Relaxed structures: Pnnm CaCl2(010) on Pm-3m BaSnO3(100)

2 cells of CaCl2(010) on 3 of BaSnO3(100), with [001] along [010]; the film is strained by −0.3% and −0.5% in the plane and +0.4% along its normal. The learned potential PET-MAD placed the film on the substrate, for up to three pairs of terminations. DFT then relaxed up to 6 Å on each side of the interface, with the rest of the substrate held and the rest of the film rigid, and the same atoms of each slab alone.

The interface (15 Ba, 12 Ca, 24 Cl, 45 O and 15 Sn atoms), relaxed in r2SCAN+rVV10:
111
Lattice="4.1233 0 0 0 12.3698 0 0 0 51.84" pbc="T T F"
O 2.059 2.06 6.519
O 2.059 6.183 6.519
O 2.059 10.307 6.519
Ba 0.001 -0.001 6.643
Ba 0.001 4.122 6.643
Ba 0.001 8.245 6.643
O 0 2.06 8.579
Sn 2.061 2.059 8.558
O 2.062 4.122 8.579
O 0 6.183 8.579
Sn 2.061 6.183 8.558
O 2.062 8.245 8.579
O 0 10.306 8.579
Sn 2.061 10.306 8.558
O 2.062 12.368 8.579
O 2.061 2.062 10.628
O 2.061 6.185 10.628
O 2.061 10.309 10.628
Ba 4.121 4.12 10.657
Ba 4.121 8.244 10.657
Ba 4.121 12.367 10.657
O 2.062 0 12.692
O 0 2.062 12.692
Sn 2.062 2.062 12.692
O 2.062 4.123 12.692
O 0 6.185 12.692
Sn 2.062 6.185 12.692
O 2.062 8.246 12.692
O 0 10.308 12.692
Sn 2.062 10.308 12.692
Ba 0 0 14.753
O 2.062 2.062 14.753
Ba 0 4.123 14.753
O 2.062 6.185 14.753
Ba 0 8.246 14.753
O 2.062 10.308 14.753
O 2.062 0 16.815
O 0 2.062 16.815
Sn 2.062 2.062 16.815
O 2.062 4.123 16.815
O 0 6.185 16.815
Sn 2.062 6.185 16.815
O 2.062 8.246 16.815
O 0 10.308 16.815
Sn 2.062 10.308 16.815
Ba 0 0 18.877
O 2.062 2.062 18.877
Ba 0 4.123 18.877
O 2.062 6.185 18.877
Ba 0 8.246 18.877
O 2.062 10.308 18.877
O 2.062 0.006 20.91
Sn 2.062 2.052 20.941
O 2.062 4.103 20.93
O 0 6.189 20.915
Sn 2.062 6.177 20.93
O 2.062 8.255 20.947
O 0 10.313 20.946
Sn 2.062 10.321 20.932
O 0 2.055 20.958
Ba 0 -0.001 23.036
O 2.062 1.977 23.035
Ba 0 4.122 22.997
O 2.062 6.094 22.965
Ba 0 8.24 22.963
O 2.062 10.46 22.989
O 2.062 8.24 24.68
Sn 2.062 6.258 25.022
Sn 2.062 10.257 25.019
Sn 2.062 2.025 25.082
O 0.001 2.223 25.115
O 2.062 4.15 25.11
O 0 6.021 25.063
O 0 10.468 25.094
O 2.063 12.358 25.424
Ca 0.001 4.227 26.714
Cl 2.061 9.748 27.38
Cl 2.063 2.466 27.511
Cl 2.062 6.112 27.535
Ca 4.121 11.668 27.453
Cl 2.06 12.324 29.269
Cl 0 3.632 29.884
Cl 0 9.54 29.906
Ca 2.062 2.161 30.982
Ca 2.061 8.386 31.114
Cl 0 0.73 32.13
Cl 0 6.915 32.13
Cl 2.061 3.819 33.212
Cl 2.061 10.004 33.212
Ca 4.122 5.25 34.294
Ca 4.122 11.434 34.294
Cl 2.059 0.498 35.376
Cl 2.059 6.683 35.376
Cl 4.122 3.593 36.466
Cl 4.122 9.778 36.466
Ca 2.061 2.16 37.546
Ca 2.061 8.345 37.546
Cl 0 0.73 38.631
Cl 0 6.915 38.631
Cl 2.061 3.819 39.712
Cl 2.061 10.004 39.712
Ca 4.122 5.249 40.786
Ca 4.122 11.434 40.786
Cl 2.06 0.571 41.778
Cl 2.06 6.756 41.778
Cl 0.001 3.728 43.043
Cl 0.001 9.912 43.043
Ca 2.062 2.116 43.991
Ca 2.062 8.301 43.991
Cl 0.001 1.072 45.288
Cl 0.001 7.257 45.288

The strained slab of Pnnm CaCl2(010) alone (12 Ca and 24 Cl atoms), relaxed in r2SCAN+rVV10:
36
Lattice="4.1233 0 0 0 12.3698 0 0 0 32" pbc="T T F"
Cl 2.073 4.045 6.639
Cl 2.057 10.227 6.635
Ca 0.011 5.098 7.926
Ca 4.119 11.28 7.923
Cl 2.065 0.527 8.868
Cl 2.071 6.719 8.862
Cl 0.003 3.554 10.139
Cl 0.002 9.743 10.142
Ca 2.065 2.046 11.129
Ca 2.064 8.233 11.128
Cl 0.004 0.619 12.206
Cl 0.004 6.804 12.206
Cl 2.064 3.708 13.288
Cl 2.064 9.893 13.288
Ca 0.002 5.138 14.37
Ca 0.002 11.323 14.37
Cl 2.063 0.387 15.452
Cl 2.063 6.571 15.452
Cl 0.002 3.482 16.542
Cl 0.002 9.667 16.542
Ca 2.064 2.048 17.622
Ca 2.064 8.233 17.622
Cl 0.004 0.619 18.707
Cl 0.004 6.804 18.707
Cl 2.064 3.708 19.788
Cl 2.064 9.893 19.788
Ca 0.002 5.138 20.863
Ca 0.002 11.323 20.863
Cl 2.064 0.46 21.854
Cl 2.064 6.645 21.854
Cl 0.004 3.616 23.119
Cl 0.004 9.801 23.119
Ca 2.066 2.005 24.067
Ca 2.066 8.189 24.067
Cl 0.004 0.961 25.365
Cl 0.004 7.146 25.365

The interface (15 Ba, 12 Ca, 24 Cl, 45 O and 15 Sn atoms), relaxed in r2SCAN+rVV10:
111
Lattice="4.1233 0 0 0 12.3698 0 0 0 53.76" pbc="T T F"
Sn 2.06 2.06 7.421
O 4.122 2.059 7.402
O 2.064 4.122 7.402
Sn 2.06 6.184 7.421
O 4.122 6.182 7.402
O 2.064 8.245 7.402
Sn 2.06 10.307 7.421
O 4.122 10.306 7.402
O 2.064 12.368 7.402
O 2.062 2.061 9.447
Ba 4.122 4.12 9.393
O 2.062 6.184 9.447
Ba 4.122 8.243 9.393
O 2.062 10.307 9.447
Ba 4.122 12.366 9.393
O 0.001 2.061 11.503
Sn 2.062 2.06 11.509
O 2.064 4.122 11.504
O 0.001 6.185 11.503
Sn 2.062 6.183 11.509
O 2.064 8.245 11.504
O 0.001 10.308 11.503
Sn 2.062 10.306 11.509
O 2.064 12.368 11.504
Ba 0 0 13.563
O 2.062 2.062 13.563
Ba 0 4.123 13.563
O 2.062 6.185 13.563
Ba 0 8.246 13.563
O 2.062 10.308 13.563
O 2.062 0 15.625
O 0 2.062 15.625
Sn 2.062 2.062 15.625
O 2.062 4.123 15.625
O 0 6.185 15.625
Sn 2.062 6.185 15.625
O 2.062 8.246 15.625
O 0 10.308 15.625
Sn 2.062 10.308 15.625
Ba 0 0 17.687
O 2.062 2.062 17.687
Ba 0 4.123 17.687
O 2.062 6.185 17.687
Ba 0 8.246 17.687
O 2.062 10.308 17.687
O 2.062 0 19.748
O 0 2.062 19.748
Sn 2.062 2.062 19.748
O 2.062 4.123 19.748
O 0 6.185 19.748
Sn 2.062 6.185 19.748
O 2.062 8.246 19.748
O 0 10.308 19.748
Sn 2.062 10.308 19.748
O 2.062 2.001 21.786
Ba 0 4.117 21.755
O 2.062 6.241 21.782
Ba 0 8.288 21.799
Ba 0 12.334 21.817
O 2.062 10.317 21.857
O 2.062 4.119 23.714
O 0 2.047 23.791
Sn 2.062 2.058 23.83
O 0 6.191 23.758
Sn 2.062 6.173 23.822
O 2.062 8.274 23.912
O 0 10.318 24.009
Sn 2.062 10.328 24.022
O 2.062 12.351 23.95
Ba 0 4.131 25.684
Ba 0 8.095 25.742
O 2.062 2.117 25.833
O 2.062 6.091 25.842
Ba 0 0.216 25.931
O 2.062 10.337 26.187
Cl 0.001 2.611 28.377
Ca 2.061 10.135 28.483
Cl 4.123 8.435 28.651
Ca 2.062 3.957 29.413
Cl 4.123 11.806 29.469
Cl 0.001 5.511 30.08
Cl 2.061 8.767 31.312
Cl 2.062 2.33 31.425
Ca 0 0.769 32.183
Ca 0 7.237 32.193
Cl 2.062 5.647 33.284
Cl 2.062 11.832 33.284
Cl 4.122 2.551 34.366
Cl 4.122 8.736 34.366
Ca 2.06 3.982 35.448
Ca 2.06 10.167 35.448
Cl 4.121 5.415 36.53
Cl 4.121 11.6 36.53
Cl 2.06 2.325 37.62
Cl 2.06 8.51 37.62
Ca 4.123 0.892 38.7
Ca 4.123 7.077 38.7
Cl 2.062 5.647 39.784
Cl 2.062 11.832 39.784
Cl 4.122 2.551 40.866
Cl 4.122 8.736 40.866
Ca 2.06 3.982 41.94
Ca 2.06 10.166 41.94
Cl 4.122 5.488 42.931
Cl 4.122 11.673 42.931
Cl 2.062 2.459 44.197
Cl 2.062 8.645 44.197
Ca 0 0.848 45.145
Ca 0 7.033 45.145
Cl 2.062 5.989 46.442
Cl 2.062 12.174 46.442
